Relaxed structures: P213 CoSi(111) on P63mc GaN(10-10)

1 cell of CoSi(111) on 2 of GaN(10-10), with [1-10] along [1-21-3]; the film is strained by +2.9% and −3.3% in the plane and +0.3% along its normal. The learned potential PET-MAD placed the film on the substrate, for up to three pairs of terminations. DFT then relaxed up to 6 Å on each side of the interface, with the rest of the substrate held and the rest of the film rigid, and the same atoms of each slab alone.

The interface (20 Co, 28 Ga, 28 N and 20 Si atoms), relaxed in r2SCAN+rVV10:
96
Lattice="3.1824 5.1828 0 -3.1824 5.1828 0 0 0 44.8" pbc="T T F"
N 0 3.224 6.925
N 0 8.407 6.925
Ga -0.001 5.015 7.188
Ga -0.001 10.198 7.188
Ga -1.59 2.605 7.729
Ga 1.593 2.605 7.729
N -1.592 5.841 7.803
N 1.591 5.841 7.803
N -1.59 3.223 9.649
N 1.592 3.223 9.649
Ga -1.592 5.163 9.703
Ga 1.59 5.163 9.703
N -0.002 0.646 10.567
Ga 0.001 2.606 10.557
N -0.002 5.829 10.567
Ga 0.001 7.788 10.557
Ga 0 0 12.406
N 0 3.23 12.406
Ga 0 5.183 12.406
N 0 8.413 12.406
Ga -1.591 2.591 13.324
Ga 1.591 2.591 13.324
N -1.591 5.822 13.324
N 1.591 5.822 13.324
N -1.591 3.23 15.162
N 1.591 3.23 15.162
Ga -1.591 5.183 15.162
Ga 1.591 5.183 15.162
N 0 0.639 16.08
Ga 0 2.591 16.08
N 0 5.822 16.08
Ga 0 7.774 16.08
Ga 0 0 17.918
N 0 3.23 17.918
Ga 0 5.183 17.918
N 0 8.413 17.918
Ga -1.591 2.591 18.836
Ga 1.591 2.591 18.836
N -1.591 5.822 18.836
N 1.591 5.822 18.836
Ga 1.607 5.175 20.649
N -1.596 3.231 20.682
N 1.589 3.225 20.673
Ga -1.593 5.18 20.672
N 0.019 5.839 21.526
N -0.004 0.624 21.6
Ga -0.004 2.572 21.587
Ga -0.006 7.785 21.613
Ga 0.117 5.173 23.312
N 0.002 3.238 23.408
Ga 3.14 5.173 23.454
N -0.04 8.419 23.473
N -1.514 5.808 24.161
N 1.582 5.875 24.341
Ga 1.543 2.61 24.397
Ga -1.591 2.65 24.44
Si -1.188 5.339 25.786
Co 1.246 5.932 26.334
Co 0.641 1.879 26.669
Co -1.672 3.385 26.71
Si 0.572 3.997 27.103
Si -0.394 7.478 27.133
Si -0.052 10.111 27.222
Co -1.033 5.466 28.065
Si -0.986 1.944 28.237
Co 1.325 2.488 29.044
Co 1.481 5.065 28.991
Co 0.591 8.786 29.059
Si -0.404 4.029 29.791
Si -2.61 5.688 29.812
Si 0.009 6.645 29.816
Co -1.018 1.974 30.527
Si 2.184 3.737 30.744
Co -1.928 4.219 31.568
Co 0.595 5.298 31.573
Co -1.672 6.818 31.587
Si -0.017 3.185 32.347
Si 2.771 5.779 32.337
Si 0.572 7.395 32.353
Co 2.161 3.716 33.035
Si -0.987 5.45 33.288
Co 0.587 1.846 34.081
Co -1.672 3.356 34.093
Co 1.259 5.949 34.066
Si 0.58 3.936 34.883
Si -0.413 7.52 34.882
Si -0.019 10.101 34.88
Co -1.015 5.445 35.546
Si -0.992 1.997 35.787
Co 1.298 2.476 36.606
Co 1.482 5.069 36.593
Co 0.597 8.807 36.59
Si -0.368 4.025 37.401
Si -2.683 5.671 37.431
Si 0.036 6.709 37.407
Co -1.017 2.007 37.922

The strained slab of P213 CoSi(111) alone (20 Co and 20 Si atoms), relaxed in r2SCAN+rVV10:
40
Lattice="3.1824 5.1828 0 -3.1824 5.1828 0 0 0 25.6" pbc="T T F"
Si -0.97 5.462 6.68
Co 0.578 1.823 7.541
Co 1.275 6.014 7.535
Co -1.626 3.346 7.577
Si -0.432 7.501 8.039
Si 0.584 3.977 8.074
Si -0.002 10.064 8.083
Co -1.036 5.449 8.989
Si -0.952 1.989 9.212
Co 1.315 2.49 9.939
Co 1.513 5.063 9.973
Co 0.604 8.777 9.966
Si -0.39 4.047 10.736
Si -2.598 5.675 10.749
Si 0.013 6.648 10.737
Co -1.006 1.985 11.461
Si 2.207 3.724 11.675
Co -1.914 4.222 12.5
Co 0.609 5.301 12.505
Co -1.658 6.82 12.519
Si -0.003 3.187 13.28
Si 2.785 5.781 13.269
Si 0.585 7.397 13.286
Co 2.174 3.718 13.967
Si -0.973 5.453 14.221
Co 0.601 1.848 15.014
Co -1.658 3.358 15.026
Co 1.273 5.951 14.999
Si 0.593 3.939 15.815
Si -0.399 7.523 15.815
Si -0.005 10.103 15.813
Co -1.001 5.447 16.478
Si -0.978 1.999 16.72
Co 1.311 2.479 17.539
Co 1.496 5.071 17.525
Co 0.611 8.81 17.523
Si -0.355 4.027 18.334
Si 0.05 6.711 18.339
Si -2.669 5.674 18.363
Co -1.003 2.01 18.854

The interface (20 Co, 28 Ga, 28 N and 20 Si atoms), relaxed in r2SCAN+rVV10:
96
Lattice="3.1824 5.1828 0 -3.1824 5.1828 0 0 0 44.8" pbc="T T F"
N 0 3.224 6.897
N 0 8.407 6.897
Ga -0.001 5.015 7.161
Ga -0.001 10.198 7.161
Ga -1.59 2.605 7.702
Ga 1.593 2.605 7.702
N -1.592 5.841 7.776
N 1.591 5.841 7.776
N -1.59 3.223 9.622
N 1.592 3.223 9.622
Ga -1.592 5.163 9.676
Ga 1.59 5.163 9.676
N -0.002 0.646 10.54
Ga 0.001 2.606 10.53
N -0.002 5.829 10.54
Ga 0.001 7.788 10.53
Ga 0 0 12.378
N 0 3.23 12.378
Ga 0 5.183 12.378
N 0 8.413 12.378
Ga -1.591 2.591 13.297
Ga 1.591 2.591 13.297
N -1.591 5.822 13.297
N 1.591 5.822 13.297
N -1.591 3.23 15.134
N 1.591 3.23 15.134
Ga -1.591 5.183 15.134
Ga 1.591 5.183 15.134
N 0 0.639 16.053
Ga 0 2.591 16.053
N 0 5.822 16.053
Ga 0 7.774 16.053
Ga 0 0 17.89
N 0 3.23 17.89
Ga 0 5.183 17.89
N 0 8.413 17.89
Ga -1.591 2.591 18.809
Ga 1.591 2.591 18.809
N -1.591 5.822 18.809
N 1.591 5.822 18.809
N -1.587 3.231 20.634
N 1.594 3.241 20.629
Ga -1.593 5.182 20.647
Ga 1.595 5.191 20.658
Ga 0.006 2.583 21.526
Ga 0.002 7.778 21.529
N 0.014 0.64 21.591
N -0.012 5.829 21.562
N 0.025 3.237 23.345
N 0.006 8.447 23.342
Ga 0.017 5.199 23.416
Ga -0.007 0.035 23.472
Ga 1.617 2.679 24.233
Ga -1.579 2.644 24.313
N 1.57 5.894 24.269
N -1.554 5.661 24.493
Co -1.362 4.321 26.096
Co 1.125 5.618 26.168
Co -1.404 6.717 26.177
Si 0.956 3.537 26.73
Si 0.481 7.815 26.785
Si -0.017 0.065 26.876
Co -0.582 2.134 27.569
Si -0.491 5.527 27.837
Co -2.147 3.963 28.612
Co 1.698 5.074 28.624
Co -1.252 7.658 28.585
Si 0.434 0.912 29.368
Si 0.024 3.497 29.375
Si 1.006 7.063 29.385
Co -0.59 5.567 30.114
Si -0.556 9.005 30.32
Co 1.031 2.254 31.133
Co -1.498 3.33 31.127
Co 1.955 5.916 31.149
Si 0.419 4.363 31.916
Si -2.174 5.336 31.922
Si 0.025 6.952 31.905
Co -0.585 9.014 32.624
Si -0.552 2.098 32.855
Co -1.488 6.782 33.644
Co -1.236 4.19 33.671
Co 1.025 5.697 33.663
Si 1.007 3.611 34.444
Si -3.154 5.221 34.433
Si 0.423 7.808 34.429
Co -0.584 2.1 35.129
Si -0.56 5.556 35.357
Co -2.181 3.916 36.186
Co 1.779 5.053 36.226
Co -1.265 7.687 36.188
Si 0.485 0.899 37.017
Si 0.02 3.508 36.999
Si 1.001 7.029 37.023
Co -0.571 5.554 37.487
Si -0.527 8.955 37.957

The strained slab of P213 CoSi(111) alone (20 Co and 20 Si atoms), relaxed in r2SCAN+rVV10:
40
Lattice="3.1824 5.1828 0 -3.1824 5.1828 0 0 0 25.6" pbc="T T F"
Co -1.22 4.279 6.943
Co 0.942 5.681 6.931
Co -1.39 6.729 6.941
Si -0.016 0.092 7.321
Si 0.999 3.552 7.381
Si 0.47 7.862 7.39
Co -0.566 2.104 8.217
Si -0.529 5.554 8.569
Co -2.154 3.93 9.294
Co 1.762 5.053 9.267
Co -1.258 7.678 9.314
Si 0.445 0.903 10.032
Si 0.026 3.499 10.037
Si 1.034 7.04 10.045
Co -0.574 5.562 10.804
Si -0.538 9.007 11.001
Co 1.039 2.244 11.818
Co -1.481 3.324 11.809
Co 1.966 5.911 11.827
Si 0.433 4.358 12.597
Si -2.161 5.33 12.603
Si 0.038 6.946 12.586
Co -0.572 9.008 13.305
Si -0.539 2.092 13.536
Co 1.038 5.691 14.344
Co -1.475 6.777 14.325
Co -1.223 4.184 14.352
Si 1.02 3.605 15.125
Si -3.141 5.215 15.114
Si 0.436 7.803 15.11
Co -0.571 2.094 15.809
Si -0.547 5.55 16.038
Co -2.168 3.91 16.867
Co 1.792 5.047 16.907
Co -1.252 7.682 16.869
Si 0.498 0.893 17.698
Si 0.033 3.503 17.68
Si 1.014 7.024 17.704
Co -0.558 5.548 18.168
Si -0.515 8.95 18.638
